Relaxed structures from a DFT study of interstitial Zr inside the layer in free-standing monolayer 1T-ZrSe2

They can include metastable forms and reference structures, such as a clean host or a free molecule. Learned potentials proposed many of the starting structures, and made any amorphous part.

A slab (Se72Zr37, charge +2), relaxed in r2SCAN+rVV10:
109
Lattice="22.7573 0 0 -11.3786 19.7084 0 0 0 19" pbc="T T F"
Se 20.5 1.473 7.509
Se 11.524 17.019 7.505
Se 7.68 17.574 7.707
Se 16.936 1.23 7.82
Se 0.012 10.94 7.819
Se 3.839 10.913 7.849
Se 9.532 14.052 7.815
Se -1.897 14.248 7.818
Se 1.919 14.247 7.773
Se 5.748 14.192 7.779
Se -0.007 17.578 7.849
Se 3.786 17.592 7.78
Se 13.239 1.16 7.944
Se 1.923 7.633 7.912
Se -1.914 7.665 7.886
Se -3.823 10.931 7.865
Se 7.623 10.885 7.941
Se -5.697 14.218 7.881
Se -3.805 17.558 7.909
Se 9.453 1.144 8
Se 0.062 4.333 8.044
Se 15.114 4.413 8.001
Se 18.899 4.473 7.961
Se 5.716 7.614 8.001
Se 13.227 7.635 8.042
Se 16.996 7.664 7.96
Se 11.379 10.881 7.997
Se 15.136 10.885 7.957
Se 13.323 14.131 7.954
Se -7.595 17.597 8.039
Se 5.61 1.108 8.141
Se 3.764 4.305 8.143
Se 7.519 4.341 8.134
Se 11.329 4.385 8.069
Se 9.462 7.618 8.067
Zr 10.793 19.371 8.147
Se 1.65 0.954 8.5
Zr 18.818 0.116 9.211
Zr 9.508 16.238 9.207
Zr 5.716 16.44 9.227
Zr 0.024 13.153 9.344
Zr 3.807 13.159 9.339
Zr 1.92 16.426 9.34
Zr -1.892 9.895 9.404
Zr 1.914 9.894 9.403
Zr -3.755 13.122 9.401
Zr 7.575 13.096 9.447
Zr -1.853 16.419 9.401
Zr 11.38 0.001 9.5
Zr 15.129 0.012 9.45
Zr -1.977 3.426 9.503
Zr 16.989 3.358 9.544
Zr -3.837 6.647 9.504
Zr -0.022 6.676 9.462
Zr -5.688 9.855 9.502
Zr 5.69 9.854 9.499
Zr 11.402 13.034 9.538
Zr -7.54 13.062 9.498
Zr -9.4 16.283 9.497
Zr -5.609 16.352 9.457
Zr -3.749 19.698 9.55
Zr 13.233 3.291 9.6
Zr 3.806 6.613 9.552
Zr 15.136 6.587 9.602
Zr 9.466 9.815 9.597
Zr 13.272 9.814 9.599
Zr 9.459 3.283 9.66
Zr 7.574 6.551 9.66
Zr 11.356 6.557 9.657
Zr 5.663 3.27 9.771
Zr 1.872 3.47 9.791
Zr -7.437 19.594 9.788
Se 9.73 18.755 10.5
Zr 0.587 0.338 10.854
Se 1.919 12.092 10.933
Se 0.052 15.325 10.932
Se 3.862 15.369 10.865
Se 7.617 15.405 10.856
Se 5.771 18.601 10.858
Se 18.975 2.112 10.961
Se -1.942 5.578 11.047
Se -3.755 8.825 11.046
Se 0.002 8.828 11.004
Se -5.615 12.046 11.043
Se -1.846 12.075 10.96
Se 5.664 12.096 10.998
Se -7.519 15.237 11.041
Se -3.733 15.297 11.001
Se 11.317 15.377 10.956
Se 1.927 18.565 11
Se 15.185 2.151 11.092
Se 17.077 5.491 11.121
Se 3.758 8.825 11.058
Se 7.541 8.797 11.15
Se 15.203 8.779 11.138
Se 13.294 12.045 11.115
Se 9.456 12.076 11.087
Se -1.858 18.55 11.057
Se 7.594 2.118 11.22
Se 11.388 2.132 11.151
Se 5.632 5.518 11.22
Se 9.46 5.462 11.227
Se 13.277 5.461 11.184
Se 1.849 5.657 11.184
Se 11.368 8.769 11.182
Se -5.556 18.481 11.181
Se 3.701 2.135 11.292
Se -0.143 2.691 11.495
Se -9.119 18.237 11.492

A slab (Se72Zr37, charge +2, net moment 2 μB), relaxed in r2SCAN+rVV10:
109
Lattice="22.7573 0 0 -11.3786 19.7084 0 0 0 19" pbc="T T F"
Se 20.494 1.454 7.502
Se 11.505 17.013 7.498
Se 7.708 17.587 7.736
Se 16.919 1.22 7.809
Se 0 10.933 7.818
Se 3.841 10.909 7.846
Se 9.515 14.04 7.811
Se -1.91 14.241 7.817
Se 1.911 14.241 7.763
Se 5.747 14.188 7.776
Se -0.009 17.579 7.844
Se 3.784 17.59 7.775
Se 13.236 1.164 7.942
Se 1.922 7.632 7.917
Se -1.907 7.657 7.883
Se -3.821 10.933 7.865
Se 7.625 10.879 7.945
Se -5.702 14.228 7.882
Se -3.807 17.556 7.915
Se 9.461 1.153 8.003
Se 0.075 4.333 8.034
Se 15.111 4.41 7.995
Se 18.915 4.444 7.964
Se 5.728 7.616 8.006
Se 13.229 7.638 8.038
Se 17.009 7.662 7.961
Se 11.374 10.881 7.996
Se 15.14 10.9 7.962
Se 13.305 14.158 7.964
Se -7.587 17.606 8.032
Se 5.629 1.113 8.139
Se 3.778 4.317 8.14
Se 7.521 4.342 8.146
Se 11.329 4.388 8.078
Se 9.464 7.616 8.079
Zr 10.784 19.359 8.215
Se 1.698 0.979 8.456
Zr 18.768 0.123 9.225
Zr 9.489 16.19 9.227
Zr 5.69 16.424 9.213
Zr 0.01 13.145 9.336
Zr 3.793 13.148 9.327
Zr 1.905 16.418 9.325
Zr -1.912 9.883 9.419
Zr 1.897 9.888 9.392
Zr -3.776 13.111 9.418
Zr -1.867 16.407 9.389
Zr 11.381 0 9.499
Zr 15.108 0.021 9.455
Zr -1.908 3.306 9.501
Zr 17.012 3.374 9.523
Zr -3.808 6.598 9.5
Zr 3.809 6.636 9.547
Zr -0.048 6.664 9.478
Zr -5.689 9.856 9.5
Zr 5.69 9.854 9.502
Zr 11.429 13.046 9.523
Zr -7.571 13.115 9.5
Zr 7.571 13.071 9.457
Zr -5.632 16.334 9.477
Zr -9.473 16.408 9.501
Zr -3.725 19.688 9.544
Zr 13.247 3.302 9.61
Zr 15.156 6.598 9.582
Zr 9.484 9.821 9.612
Zr 13.292 9.826 9.582
Zr 9.476 3.29 9.675
Zr 7.588 6.561 9.676
Zr 11.37 6.564 9.665
Zr 5.69 3.285 9.788
Zr 1.89 3.517 9.775
Zr -7.385 19.587 9.773
Se 9.684 18.728 10.543
Zr 0.601 0.341 10.784
Se 1.915 12.092 10.924
Se 0.052 15.321 10.923
Se 3.86 15.367 10.855
Se 7.602 15.392 10.862
Se 5.754 18.596 10.86
Se 18.968 2.102 10.967
Se -1.926 5.55 11.037
Se -3.76 8.81 11.039
Se 0.005 8.827 11.006
Se -5.629 12.047 11.039
Se -1.849 12.072 10.963
Se 5.652 12.093 10.998
Se -7.534 15.266 11.037
Se -3.73 15.299 11.005
Se 11.305 15.375 10.968
Se 1.921 18.556 10.996
Se 15.189 2.153 11.084
Se 17.082 5.481 11.118
Se 3.754 8.828 11.059
Se 15.202 8.777 11.135
Se 9.459 12.076 11.086
Se 13.288 12.053 11.118
Se -1.854 18.545 11.057
Se 7.598 2.118 11.225
Se 11.391 2.13 11.155
Se 5.634 5.518 11.227
Se 9.471 5.467 11.239
Se 13.291 5.467 11.183
Se 1.864 5.667 11.191
Se 7.54 8.798 11.157
Se 11.382 8.776 11.184
Se -5.536 18.49 11.189
Se 3.674 2.12 11.265
Se -0.126 2.687 11.498
Se -9.106 18.253 11.502

A slab (Se72Zr37, net moment 2 μB), relaxed in r2SCAN+rVV10:
109
Lattice="22.7573 0 0 -11.3786 19.7084 0 0 0 19" pbc="T T F"
Se 20.486 1.446 7.481
Se 11.495 17.024 7.484
Se 7.621 17.54 7.683
Se 16.923 1.205 7.785
Se 9.505 14.057 7.787
Se 1.899 14.236 7.807
Se 5.716 14.181 7.78
Se 3.759 17.57 7.78
Se 13.23 1.147 7.92
Se 18.938 4.445 7.944
Se 1.918 7.632 7.943
Se -1.886 7.658 7.91
Se 17.027 7.667 7.947
Se -3.806 10.941 7.892
Se 0.002 10.935 7.857
Se 3.821 10.911 7.872
Se 7.609 10.885 7.92
Se 15.154 10.913 7.947
Se -5.69 14.246 7.911
Se -1.908 14.243 7.857
Se 13.319 14.178 7.944
Se -3.809 17.554 7.945
Se -0.019 17.562 7.873
Se 9.456 1.137 8
Se 11.337 4.386 8.03
Se 15.126 4.41 7.96
Se 5.712 7.621 7.999
Se 9.466 7.626 8.03
Se 13.242 7.646 8
Se 11.382 10.896 7.96
Se 5.628 1.112 8.149
Se 0.099 4.332 8.057
Se 3.778 4.316 8.147
Se 7.534 4.35 8.114
Se -7.576 17.629 8.059
Zr 10.844 19.404 8.183
Se 1.722 0.991 8.51
Zr 18.807 0.085 9.183
Zr 9.476 16.249 9.185
Zr 5.689 16.425 9.238
Zr 15.123 0.012 9.433
Zr 1.898 9.878 9.438
Zr 0.006 13.142 9.39
Zr 3.792 13.146 9.366
Zr 7.572 13.093 9.433
Zr -1.875 16.413 9.439
Zr 1.901 16.418 9.366
Zr 11.379 0.001 9.502
Zr -1.896 3.288 9.5
Zr 17.027 3.348 9.488
Zr -3.8 6.582 9.499
Zr -0.032 6.636 9.513
Zr 15.161 6.591 9.549
Zr 13.288 9.836 9.548
Zr -5.688 9.854 9.5
Zr -1.908 9.873 9.453
Zr 5.69 9.854 9.501
Zr -7.577 13.126 9.5
Zr -3.781 13.118 9.453
Zr 11.412 13.073 9.488
Zr -9.48 16.421 9.5
Zr -5.647 16.362 9.514
Zr 9.479 3.291 9.638
Zr 13.255 3.297 9.564
Zr 3.807 6.616 9.569
Zr 7.588 6.563 9.637
Zr 11.374 6.568 9.613
Zr 9.482 9.832 9.564
Zr -3.743 19.698 9.571
Zr 5.69 3.285 9.764
Zr 1.904 3.461 9.815
Zr -7.426 19.624 9.818
Se 9.66 18.72 10.491
Zr 0.537 0.308 10.821
Se 18.957 2.08 10.942
Se 3.846 15.36 10.889
Se 7.603 15.394 10.854
Se 11.281 15.378 10.942
Se 5.753 18.597 10.854
Se -0.002 8.814 11.041
Se -1.862 12.064 11.001
Se 1.914 12.083 10.972
Se 5.668 12.089 11.003
Se -3.746 15.299 11.042
Se 0.043 15.324 10.973
Se 1.924 18.573 11.004
Se 11.399 2.148 11.131
Se 15.19 2.157 11.058
Se -1.939 5.531 11.056
Se 13.288 5.467 11.145
Se 17.07 5.464 11.09
Se -3.774 8.796 11.053
Se 3.771 8.825 11.082
Se 7.559 8.799 11.131
Se 11.378 8.775 11.145
Se 15.187 8.768 11.109
Se -5.648 12.042 11.053
Se 9.462 12.078 11.058
Se 13.266 12.052 11.09
Se -7.558 15.264 11.057
Se -1.85 18.562 11.083
Se 7.62 2.14 11.223
Se 5.663 5.529 11.222
Se 9.481 5.475 11.196
Se 1.875 5.652 11.214
Se -5.544 18.504 11.217
Se 3.757 2.169 11.318
Se -0.114 2.688 11.518
Se -9.107 18.263 11.519

A slab (Se72Zr37), relaxed in r2SCAN+rVV10:
109
Lattice="22.7573 0 0 -11.3786 19.7084 0 0 0 19" pbc="T T F"
Se 20.5 1.471 7.516
Se 11.523 17.02 7.512
Se 7.684 17.577 7.726
Se 16.941 1.222 7.828
Se 0.014 10.943 7.808
Se 9.528 14.059 7.824
Se -1.895 14.249 7.808
Se 5.749 14.199 7.783
Se 1.924 14.25 7.78
Se 3.792 17.588 7.784
Se 13.242 1.158 7.936
Se 18.897 4.475 7.948
Se 1.925 7.638 7.901
Se -1.911 7.67 7.882
Se 16.998 7.665 7.942
Se -3.817 10.935 7.862
Se 3.842 10.92 7.853
Se 7.623 10.889 7.934
Se 15.138 10.887 7.94
Se 13.324 14.127 7.942
Se -5.691 14.219 7.879
Se -3.801 17.557 7.899
Se 0 17.576 7.854
Se 9.461 1.145 7.998
Se 0.059 4.344 8.038
Se 15.117 4.415 7.997
Se 5.722 7.621 7.998
Se 13.229 7.637 8.034
Se 11.382 10.883 7.994
Se -7.588 17.589 8.034
Se 5.613 1.106 8.117
Se 3.763 4.309 8.119
Se 7.527 4.346 8.124
Se 11.331 4.384 8.054
Se 9.462 7.62 8.053
Zr 10.781 19.364 8.17
Se 1.653 0.956 8.472
Zr 18.807 0.108 9.232
Zr 9.497 16.233 9.227
Zr 0.023 13.152 9.35
Zr 3.801 13.153 9.348
Zr 1.913 16.424 9.348
Zr 5.705 16.432 9.254
Zr -1.892 9.897 9.403
Zr 1.908 9.893 9.405
Zr -3.754 13.122 9.402
Zr -1.858 16.414 9.404
Zr 11.379 0 9.502
Zr 15.122 0.015 9.457
Zr -1.981 3.434 9.501
Zr 16.992 3.36 9.543
Zr 3.806 6.622 9.547
Zr -3.839 6.652 9.5
Zr -0.026 6.674 9.459
Zr -5.688 9.855 9.494
Zr 5.689 9.855 9.501
Zr 11.406 13.035 9.538
Zr -7.538 13.058 9.495
Zr 7.574 13.088 9.454
Zr -9.397 16.276 9.496
Zr -5.613 16.35 9.456
Zr -3.742 19.694 9.546
Zr 13.237 3.294 9.597
Zr 15.135 6.588 9.592
Zr 9.472 9.816 9.595
Zr 13.273 9.813 9.59
Zr 5.676 3.278 9.747
Zr 9.467 3.284 9.657
Zr 7.578 6.557 9.656
Zr 11.358 6.557 9.65
Zr 1.883 3.476 9.774
Zr -7.428 19.602 9.77
Se 9.727 18.753 10.526
Zr 0.597 0.345 10.827
Se 1.916 12.089 10.949
Se 0.048 15.324 10.949
Se 3.854 15.364 10.88
Se 7.618 15.4 10.883
Se 5.767 18.604 10.886
Se 18.967 2.122 10.966
Se -0.005 8.826 11.003
Se -1.851 12.071 10.961
Se 5.659 12.089 11.004
Se -7.517 15.233 11.05
Se -3.739 15.292 11.001
Se 11.321 15.364 10.961
Se 1.92 18.564 11.006
Se 11.382 2.134 11.15
Se 15.182 2.153 11.102
Se 17.071 5.493 11.117
Se -1.945 5.583 11.054
Se -3.76 8.823 11.052
Se 3.755 8.821 11.067
Se 7.539 8.791 11.149
Se 15.198 8.776 11.129
Se -5.619 12.042 11.05
Se 13.292 12.038 11.113
Se 9.457 12.072 11.098
Se -1.863 18.55 11.067
Se 7.587 2.121 11.218
Se 5.63 5.511 11.219
Se 9.458 5.461 11.222
Se 13.277 5.463 11.19
Se 1.85 5.651 11.176
Se 11.369 8.768 11.189
Se -5.562 18.485 11.173
Se 3.695 2.133 11.275
Se -0.144 2.689 11.488
Se -9.123 18.239 11.484

A slab (Se72Zr37, net moment 4 μB), relaxed in r2SCAN+rVV10:
109
Lattice="22.7573 0 0 -11.3786 19.7084 0 0 0 19" pbc="T T F"
Se 20.501 1.453 7.502
Se 11.507 17.022 7.499
Se 7.703 17.586 7.748
Se 16.927 1.216 7.802
Se 0.008 10.941 7.832
Se 9.515 14.05 7.804
Se -1.899 14.244 7.831
Se 1.915 14.244 7.779
Se 5.74 14.201 7.787
Se 3.791 17.578 7.785
Se 13.239 1.156 7.921
Se 1.923 7.645 7.919
Se -1.898 7.666 7.882
Se 17.022 7.669 7.946
Se -3.81 10.94 7.872
Se 3.834 10.921 7.857
Se 7.62 10.887 7.923
Se 15.152 10.908 7.946
Se -5.689 14.232 7.882
Se -3.796 17.551 7.918
Se -0.003 17.569 7.856
Se 9.467 1.145 7.977
Se 0.074 4.346 8.032
Se 11.337 4.386 8.034
Se 15.121 4.414 7.971
Se 18.924 4.451 7.952
Se 5.724 7.626 7.978
Se 9.466 7.626 8.035
Se 13.238 7.644 7.999
Se 11.382 10.889 7.973
Se 13.316 14.164 7.952
Se -7.577 17.601 8.032
Se 5.634 1.105 8.111
Se 3.773 4.325 8.111
Se 7.527 4.346 8.106
Zr 10.776 19.356 8.237
Se 1.705 0.982 8.437
Zr 18.762 0.122 9.235
Zr 9.485 16.186 9.237
Zr 5.69 16.425 9.251
Zr 15.102 0.02 9.447
Zr -1.904 9.891 9.431
Zr 1.902 9.891 9.41
Zr -3.765 13.114 9.431
Zr 3.796 13.15 9.353
Zr 7.567 13.068 9.45
Zr 0.02 13.15 9.365
Zr -1.861 16.41 9.408
Zr 1.908 16.421 9.352
Zr 11.384 0.002 9.494
Zr -1.907 3.315 9.499
Zr 17.012 3.377 9.51
Zr -3.806 6.603 9.497
Zr 3.819 6.645 9.544
Zr -0.043 6.669 9.483
Zr -5.685 9.858 9.495
Zr 5.694 9.857 9.496
Zr 11.431 13.045 9.511
Zr -7.565 13.114 9.497
Zr -5.625 16.337 9.483
Zr -9.464 16.405 9.499
Zr -3.713 19.694 9.543
Zr 9.481 3.292 9.637
Zr 13.249 3.304 9.58
Zr 7.592 6.564 9.638
Zr 11.369 6.564 9.624
Zr 15.152 6.6 9.558
Zr 9.486 9.822 9.582
Zr 13.292 9.823 9.559
Zr 5.698 3.29 9.739
Zr 1.901 3.525 9.763
Zr -7.372 19.593 9.764
Se 9.683 18.729 10.562
Zr 0.614 0.35 10.762
Se 3.86 15.368 10.884
Se 7.612 15.387 10.884
Se 5.753 18.607 10.883
Se 18.964 2.114 10.964
Se -1.93 5.552 11.043
Se -3.765 8.808 11.044
Se 0.004 8.826 11.02
Se -5.633 12.045 11.044
Se -1.85 12.071 10.99
Se 1.921 12.089 10.955
Se 5.662 12.088 11.014
Se -7.534 15.263 11.043
Se -3.732 15.299 11.019
Se 0.052 15.328 10.954
Se 11.313 15.366 10.965
Se 1.922 18.569 11.012
Se 11.392 2.145 11.133
Se 15.183 2.163 11.072
Se 17.075 5.484 11.11
Se 3.767 8.826 11.07
Se 7.554 8.792 11.135
Se 15.198 8.775 11.117
Se 13.287 12.046 11.11
Se 9.465 12.067 11.074
Se -1.849 18.558 11.068
Se 3.689 2.129 11.248
Se 7.6 2.135 11.204
Se 5.649 5.513 11.205
Se 9.474 5.469 11.21
Se 13.287 5.47 11.157
Se 1.872 5.664 11.192
Se 11.381 8.771 11.158
Se -5.534 18.497 11.192
Se -0.12 2.686 11.496
Se -9.106 18.259 11.501

A slab (Se72Zr37, charge +1, net moment 1 μB), relaxed in r2SCAN+rVV10:
109
Lattice="22.7573 0 0 -11.3786 19.7084 0 0 0 19" pbc="T T F"
Se 20.487 1.447 7.475
Se 11.498 17.025 7.476
Se 7.626 17.543 7.666
Se 16.921 1.211 7.777
Se 9.51 14.05 7.773
Se 1.897 14.235 7.788
Se 5.719 14.176 7.765
Se 3.756 17.575 7.767
Se 13.225 1.153 7.924
Se 18.94 4.444 7.949
Se 1.92 7.626 7.948
Se -1.887 7.654 7.908
Se -3.811 10.938 7.885
Se 0.001 10.932 7.851
Se 3.822 10.904 7.861
Se 7.611 10.877 7.921
Se -5.694 14.247 7.906
Se -1.911 14.245 7.851
Se 13.319 14.181 7.946
Se -3.815 17.559 7.948
Se -0.025 17.568 7.863
Se 9.449 1.141 8.007
Se 11.332 4.386 8.047
Se 15.12 4.41 7.963
Se 5.712 7.613 8.005
Se 9.465 7.621 8.045
Se 13.237 7.642 8.008
Se 17.024 7.665 7.953
Se 11.379 10.89 7.96
Se 15.151 10.91 7.951
Se 0.102 4.328 8.061
Se 7.529 4.347 8.132
Se -7.58 17.634 8.06
Se 5.625 1.118 8.168
Se 3.78 4.314 8.168
Zr 10.851 19.408 8.166
Se 1.72 0.995 8.522
Zr 18.812 0.09 9.17
Zr 9.483 16.248 9.166
Zr 5.695 16.428 9.21
Zr 3.793 13.149 9.347
Zr 1.904 16.419 9.348
Zr 15.126 0.011 9.424
Zr -1.908 9.873 9.444
Zr 1.901 9.879 9.428
Zr -3.782 13.119 9.443
Zr 0.005 13.142 9.372
Zr 7.572 13.095 9.419
Zr -1.873 16.415 9.429
Zr 11.379 0.001 9.501
Zr -1.895 3.285 9.5
Zr 17.024 3.347 9.484
Zr -3.799 6.581 9.499
Zr -0.03 6.64 9.515
Zr -5.688 9.854 9.499
Zr 5.69 9.854 9.498
Zr -7.577 13.125 9.496
Zr 11.41 13.07 9.481
Zr -9.481 16.422 9.497
Zr -5.644 16.363 9.513
Zr 13.253 3.295 9.571
Zr 3.807 6.614 9.576
Zr 7.587 6.561 9.65
Zr 11.374 6.567 9.625
Zr 15.162 6.59 9.555
Zr 9.479 9.83 9.567
Zr 13.288 9.836 9.552
Zr -3.748 19.699 9.577
Zr 9.475 3.29 9.651
Zr 5.684 3.282 9.789
Zr 1.896 3.463 9.828
Zr -7.434 19.62 9.828
Se 9.663 18.717 10.471
Zr 0.528 0.31 10.827
Se 7.602 15.397 10.828
Se 5.756 18.593 10.831
Se 18.96 2.076 10.938
Se 3.851 15.363 10.867
Se 11.277 15.382 10.934
Se -1.938 5.529 11.05
Se -3.77 8.799 11.045
Se 0.001 8.82 11.035
Se -5.645 12.045 11.044
Se -1.857 12.067 10.989
Se 1.915 12.089 10.952
Se 5.669 12.097 10.99
Se 9.46 12.084 11.047
Se -7.56 15.265 11.047
Se -3.741 15.299 11.035
Se 0.047 15.323 10.952
Se 1.931 18.569 10.993
Se 11.405 2.143 11.137
Se 15.195 2.152 11.051
Se 13.291 5.466 11.148
Se 17.074 5.463 11.091
Se 3.77 8.833 11.075
Se 7.558 8.807 11.135
Se 11.379 8.779 11.146
Se 15.191 8.772 11.112
Se 13.267 12.056 11.087
Se -1.846 18.557 11.076
Se 7.623 2.135 11.232
Se 5.661 5.535 11.232
Se 9.483 5.476 11.209
Se 1.871 5.661 11.222
Se -5.543 18.499 11.221
Se 3.753 2.167 11.332
Se -0.117 2.691 11.525
Se -9.113 18.264 11.519

A slab (Se72Zr37, charge +1, net moment 1 μB), relaxed in r2SCAN+rVV10:
109
Lattice="22.7573 0 0 -11.3786 19.7084 0 0 0 19" pbc="T T F"
Se 20.501 1.471 7.51
Se 11.524 17.019 7.51
Se 7.679 17.573 7.717
Se 16.938 1.223 7.82
Se 0.012 10.943 7.82
Se 9.528 14.057 7.819
Se -1.896 14.248 7.819
Se 1.919 14.247 7.783
Se 5.745 14.195 7.784
Se 3.788 17.587 7.784
Se 13.24 1.156 7.936
Se 1.924 7.637 7.909
Se -1.91 7.669 7.885
Se 16.999 7.667 7.946
Se -3.817 10.935 7.867
Se 3.837 10.917 7.855
Se 7.621 10.888 7.935
Se 15.139 10.888 7.946
Se 13.324 14.13 7.948
Se -5.692 14.219 7.884
Se -3.803 17.556 7.909
Se -0.005 17.573 7.855
Se 9.456 1.142 7.998
Se 0.062 4.339 8.042
Se 15.117 4.413 7.992
Se 18.9 4.474 7.95
Se 5.717 7.618 7.998
Se 13.229 7.637 8.03
Se 11.38 10.885 7.991
Se -7.59 17.593 8.041
Se 5.612 1.105 8.131
Se 3.763 4.307 8.131
Se 7.521 4.343 8.125
Se 11.329 4.383 8.053
Se 9.461 7.619 8.053
Zr 10.79 19.369 8.158
Se 1.654 0.955 8.488
Zr 18.812 0.11 9.218
Zr 9.5 16.236 9.217
Zr 5.707 16.434 9.246
Zr 3.803 13.154 9.348
Zr 1.914 16.424 9.348
Zr -1.893 9.895 9.409
Zr 1.909 9.893 9.41
Zr -3.756 13.121 9.408
Zr 0.022 13.151 9.355
Zr -1.857 16.416 9.409
Zr 11.379 0 9.5
Zr 15.124 0.013 9.451
Zr -1.978 3.429 9.501
Zr 16.992 3.358 9.538
Zr -3.839 6.649 9.498
Zr -0.025 6.673 9.463
Zr -5.689 9.854 9.497
Zr 5.69 9.854 9.5
Zr 11.404 13.035 9.536
Zr -7.539 13.059 9.498
Zr 7.573 13.092 9.45
Zr -9.4 16.28 9.498
Zr -5.613 16.35 9.462
Zr -3.745 19.696 9.55
Zr 13.237 3.293 9.59
Zr 3.806 6.617 9.55
Zr 11.358 6.558 9.644
Zr 15.135 6.588 9.588
Zr 9.47 9.817 9.59
Zr 13.273 9.814 9.588
Zr 9.466 3.285 9.653
Zr 7.577 6.555 9.653
Zr 5.673 3.275 9.757
Zr 1.879 3.473 9.784
Zr -7.432 19.599 9.783
Se 9.728 18.755 10.512
Zr 0.592 0.341 10.841
Se 1.918 12.089 10.947
Se 0.05 15.325 10.947
Se 3.858 15.366 10.877
Se 7.618 15.402 10.871
Se 5.768 18.604 10.871
Se 18.969 2.117 10.959
Se -1.946 5.58 11.05
Se -3.761 8.821 11.05
Se -0.002 8.825 11.007
Se -5.62 12.041 11.049
Se -1.85 12.071 10.967
Se 5.663 12.09 11.003
Se -7.52 15.234 11.048
Se -3.737 15.294 11.007
Se 11.319 15.37 10.958
Se 1.923 18.567 11.003
Se 11.386 2.136 11.146
Se 15.182 2.154 11.091
Se 17.072 5.491 11.113
Se 3.758 8.821 11.065
Se 7.543 8.792 11.145
Se 15.198 8.775 11.129
Se 13.291 12.039 11.112
Se 9.457 12.071 11.09
Se -1.86 18.553 11.065
Se 7.593 2.122 11.217
Se 5.634 5.514 11.217
Se 9.461 5.462 11.218
Se 13.276 5.462 11.179
Se 1.851 5.653 11.181
Se 11.368 8.767 11.178
Se -5.558 18.485 11.181
Se 3.7 2.136 11.285
Se -0.144 2.69 11.49
Se -9.121 18.238 11.489

A slab (Se72Zr37, charge +1, net moment 3 μB), relaxed in r2SCAN+rVV10:
109
Lattice="22.7573 0 0 -11.3786 19.7084 0 0 0 19" pbc="T T F"
Se 20.489 1.452 7.503
Se 11.502 17.019 7.505
Se 16.92 1.214 7.817
Se 0.001 10.939 7.829
Se 9.512 14.048 7.82
Se -1.905 14.24 7.83
Se 1.912 14.243 7.789
Se 5.741 14.196 7.793
Se 3.786 17.582 7.792
Se 7.699 17.583 7.753
Se 13.239 1.156 7.935
Se 1.92 7.642 7.913
Se -1.905 7.664 7.886
Se -3.815 10.937 7.874
Se 3.837 10.919 7.858
Se 7.621 10.888 7.937
Se -5.695 14.227 7.887
Se -3.801 17.551 7.913
Se -0.004 17.572 7.858
Se 9.466 1.147 7.992
Se 0.072 4.341 8.028
Se 15.117 4.41 7.985
Se 18.915 4.446 7.957
Se 5.727 7.625 7.992
Se 13.235 7.642 8.02
Se 17.015 7.666 7.952
Se 11.377 10.888 7.987
Se 15.146 10.903 7.953
Se 13.307 14.158 7.958
Se -7.584 17.601 8.031
Se 5.63 1.107 8.114
Se 3.774 4.322 8.113
Se 7.525 4.345 8.118
Se 11.334 4.387 8.05
Se 9.466 7.623 8.051
Zr 10.777 19.362 8.227
Se 1.699 0.98 8.441
Zr 18.762 0.116 9.239
Zr 9.481 16.192 9.243
Zr 5.685 16.422 9.249
Zr -1.91 9.884 9.431
Zr 1.896 9.888 9.405
Zr -3.774 13.112 9.432
Zr 0.012 13.146 9.361
Zr 3.792 13.147 9.352
Zr -1.868 16.407 9.406
Zr 1.902 16.419 9.352
Zr 11.38 0.001 9.5
Zr 15.104 0.021 9.462
Zr -1.907 3.306 9.499
Zr 17.014 3.373 9.522
Zr -3.807 6.596 9.499
Zr 3.81 6.64 9.537
Zr -0.047 6.662 9.476
Zr -5.688 9.855 9.499
Zr 5.69 9.855 9.501
Zr 11.428 13.048 9.524
Zr -7.57 13.113 9.5
Zr 7.57 13.07 9.465
Zr -5.633 16.337 9.477
Zr -9.469 16.403 9.501
Zr -3.723 19.688 9.538
Zr 9.479 3.29 9.65
Zr 13.249 3.303 9.594
Zr 11.369 6.564 9.64
Zr 15.155 6.598 9.568
Zr 9.485 9.823 9.596
Zr 13.291 9.826 9.569
Zr 7.588 6.564 9.65
Zr 5.697 3.289 9.753
Zr 1.899 3.519 9.758
Zr -7.381 19.594 9.761
Se 9.683 18.731 10.558
Zr 0.606 0.35 10.774
Se 3.855 15.365 10.884
Se 7.607 15.389 10.889
Se 5.751 18.603 10.887
Se 18.964 2.108 10.969
Se -1.927 5.552 11.041
Se -3.766 8.806 11.046
Se 0.002 8.822 11.014
Se -5.635 12.044 11.047
Se -1.855 12.068 10.98
Se 1.914 12.087 10.95
Se 5.654 12.085 11.01
Se -7.534 15.264 11.043
Se -3.737 15.3 11.015
Se 0.046 15.323 10.95
Se 11.309 15.37 10.972
Se 1.915 18.563 11.009
Se 11.385 2.138 11.143
Se 15.182 2.16 11.087
Se 17.076 5.483 11.112
Se 3.759 8.822 11.065
Se 7.544 8.791 11.144
Se 15.195 8.773 11.125
Se 13.286 12.046 11.114
Se 9.461 12.068 11.089
Se -1.859 18.553 11.065
Se 3.679 2.126 11.247
Se 7.595 2.127 11.209
Se 5.639 5.514 11.209
Se 9.469 5.467 11.213
Se 13.286 5.47 11.17
Se 1.868 5.662 11.181
Se 11.38 8.771 11.171
Se -5.54 18.495 11.183
Se -0.121 2.692 11.495
Se -9.108 18.258 11.497
